Relaxed surfaces of Hf2Ta2C3 (R-3m)

Miller indices refer to the conventional cell with roughly a = 3.2 Å, c = 30.2 Å. A slab's termination, or an adsorbate's site, needn't be the most stable one. Unless it was free, the lattice is the bulk crystal's, which may come from another functional.

A (10-17) slab (12 C, 8 Hf and 8 Ta atoms), relaxed in r2SCAN:
28
Lattice="3.2053 0 0 -1.6026 12.1371 0 0 0 22.5462" pbc="T T F"
C 1.601 3.235 7.64
C -0.004 12.031 7.617
Hf -0.003 1.633 7.715
Ta 1.598 10.647 7.72
Hf -0.001 4.838 7.84
C 1.602 6.607 7.823
Ta 0.001 8.003 8.123
C -0.002 1.437 9.948
Ta -0.004 12.084 9.893
Hf 1.601 3.111 10.014
C -0.001 4.727 10.054
Hf 1.603 6.334 10.209
C 0.001 8.027 10.248
Ta 1.606 9.541 10.38
Ta -0.003 1.401 12.167
C 1.602 2.915 12.299
Hf 0 4.608 12.337
C 1.603 6.215 12.492
Hf 0.001 7.831 12.532
C 1.605 9.505 12.598
Ta 0.004 10.995 12.653
Ta 1.601 2.939 14.423
C 0 4.336 14.724
Hf 1.603 6.104 14.706
Ta 0.005 0.295 14.826
Hf 1.606 9.309 14.831
C 0.002 7.708 14.906
C 0.004 11.049 14.929

A (10-17) slab with F added as an adsorbate (24 C, 1 F, 16 Hf and 16 Ta atoms), relaxed in r2SCAN with the first 28 atoms held:
57
Lattice="6.4105 0 0 -1.6026 12.1371 0 0 0 22.5462" pbc="T T F"
C 1.601 3.235 6.39
C 4.806 3.235 6.39
C -0.004 12.031 6.367
C 3.201 12.031 6.367
Hf -0.003 1.633 6.465
Hf 3.202 1.633 6.465
Ta 1.598 10.647 6.47
Ta 4.803 10.647 6.47
Hf -0.001 4.838 6.59
Hf 3.205 4.838 6.59
C 1.602 6.607 6.573
C 4.808 6.607 6.573
Ta 0.001 8.003 6.873
Ta 3.206 8.003 6.873
Ta -0.004 12.084 8.643
Ta 3.201 12.084 8.643
C -0.002 1.437 8.698
C 3.203 1.437 8.698
Hf 1.601 3.111 8.764
Hf 4.806 3.111 8.764
C -0.001 4.727 8.804
C 3.205 4.727 8.804
Hf 1.603 6.334 8.959
Hf 4.808 6.334 8.959
C 0.001 8.027 8.998
C 3.206 8.027 8.998
Ta 1.606 9.541 9.13
Ta 4.811 9.541 9.13
Ta -0.004 1.4 10.924
Ta 3.2 1.4 10.924
C 1.601 2.931 11.059
C 4.807 2.915 11.051
Hf -0.001 4.609 11.076
Hf 3.204 4.609 11.076
C 1.603 6.219 11.238
C 4.807 6.218 11.24
Hf 0.001 7.83 11.274
Hf 3.206 7.83 11.275
C 1.602 9.505 11.345
C 4.808 9.505 11.345
Ta 0.003 10.999 11.414
Ta 3.208 10.99 11.391
Ta 4.807 2.937 13.155
Ta 1.602 2.96 13.176
Hf 1.601 6.11 13.445
Hf 4.808 6.109 13.444
C 0.006 4.334 13.454
C 3.198 4.334 13.454
Ta -0.033 0.266 13.598
Ta 3.238 0.267 13.597
C 3.206 7.696 13.649
Hf 1.603 9.304 13.575
Hf 4.807 9.303 13.575
C 0 7.698 13.652
C 0 11.001 13.66
C 3.206 11.025 13.678
F 1.601 1.44 14.686

A (10-17) slab with F added as an adsorbate (24 C, 1 F, 16 Hf and 16 Ta atoms), relaxed in r2SCAN with the first 28 atoms held:
57
Lattice="6.4105 0 0 -1.6026 12.1371 0 0 0 22.5462" pbc="T T F"
C 1.601 3.235 6.39
C 4.806 3.235 6.39
C -0.004 12.031 6.367
C 3.201 12.031 6.367
Hf -0.003 1.633 6.465
Hf 3.202 1.633 6.465
Ta 1.598 10.647 6.47
Ta 4.803 10.647 6.47
Hf -0.001 4.838 6.59
Hf 3.205 4.838 6.59
C 1.602 6.607 6.573
C 4.808 6.607 6.573
Ta 0.001 8.003 6.873
Ta 3.206 8.003 6.873
Ta -0.004 12.084 8.643
Ta 3.201 12.084 8.643
C -0.002 1.437 8.698
C 3.203 1.437 8.698
Hf 1.601 3.111 8.764
Hf 4.806 3.111 8.764
C -0.001 4.727 8.804
C 3.205 4.727 8.804
Hf 1.603 6.334 8.959
Hf 4.808 6.334 8.959
C 0.001 8.027 8.998
C 3.206 8.027 8.998
Ta 1.606 9.541 9.13
Ta 4.811 9.541 9.13
Ta 3.201 1.419 10.898
Ta -0.006 1.401 10.961
C 1.602 2.921 11.072
C 4.806 2.92 11.072
Hf -0.001 4.605 11.097
Hf 3.204 4.615 11.087
C 1.602 6.218 11.236
C 4.808 6.218 11.237
Hf 0 7.836 11.273
Hf 3.206 7.836 11.277
C 1.604 9.502 11.341
C 4.807 9.501 11.342
Ta 0.007 10.992 11.384
Ta 3.204 10.992 11.384
Ta 1.602 2.952 13.202
Ta 4.803 2.951 13.203
C 3.205 4.337 13.449
C -0.001 4.408 13.446
Hf 1.598 6.111 13.446
Hf 4.812 6.111 13.447
Ta 3.207 0.283 13.464
Ta -0.001 0.285 13.64
C 0.004 7.717 13.646
C 3.201 7.72 13.649
Hf 1.602 9.312 13.581
Hf 4.809 9.314 13.562
C -0.019 11.049 13.671
C 3.226 11.048 13.668
F -0.009 2.031 14.737

A (10-17) slab with F added as an adsorbate (24 C, 1 F, 16 Hf and 16 Ta atoms), relaxed in r2SCAN with the first 28 atoms held:
57
Lattice="6.4105 0 0 -1.6026 12.1371 0 0 0 22.5462" pbc="T T F"
C 1.601 3.235 6.39
C 4.806 3.235 6.39
C -0.004 12.031 6.367
C 3.201 12.031 6.367
Hf -0.003 1.633 6.465
Hf 3.202 1.633 6.465
Ta 1.598 10.647 6.47
Ta 4.803 10.647 6.47
Hf -0.001 4.838 6.59
Hf 3.205 4.838 6.59
C 1.602 6.607 6.573
C 4.808 6.607 6.573
Ta 0.001 8.003 6.873
Ta 3.206 8.003 6.873
Ta -0.004 12.084 8.643
Ta 3.201 12.084 8.643
C -0.002 1.437 8.698
C 3.203 1.437 8.698
Hf 1.601 3.111 8.764
Hf 4.806 3.111 8.764
C -0.001 4.727 8.804
C 3.205 4.727 8.804
Hf 1.603 6.334 8.959
Hf 4.808 6.334 8.959
C 0.001 8.027 8.998
C 3.206 8.027 8.998
Ta 1.606 9.541 9.13
Ta 4.811 9.541 9.13
Ta -0.002 1.395 10.916
Ta 3.203 1.401 10.894
C 1.605 2.915 11.045
C 4.804 2.915 11.045
Hf 0 4.605 11.09
Hf 3.204 4.609 11.081
C 1.602 6.214 11.242
C 4.809 6.215 11.24
Hf -0.001 7.832 11.283
Hf 3.207 7.835 11.283
C 1.604 9.516 11.341
C 4.809 9.511 11.352
Ta -0.011 11.02 11.42
Ta 3.218 11.02 11.421
Ta 1.611 2.93 13.155
Ta 4.798 2.929 13.154
Ta 3.206 0.294 13.505
C 0 4.324 13.461
C 3.206 4.328 13.463
Hf 1.604 6.104 13.454
Hf 4.807 6.102 13.455
C 0.003 7.704 13.648
C 3.203 7.702 13.647
Hf 1.603 9.314 13.583
Hf 4.81 9.304 13.567
C -0.008 11.035 13.671
C 3.215 11.035 13.671
Ta 0.002 0.276 13.952
F 0.001 0.694 15.785
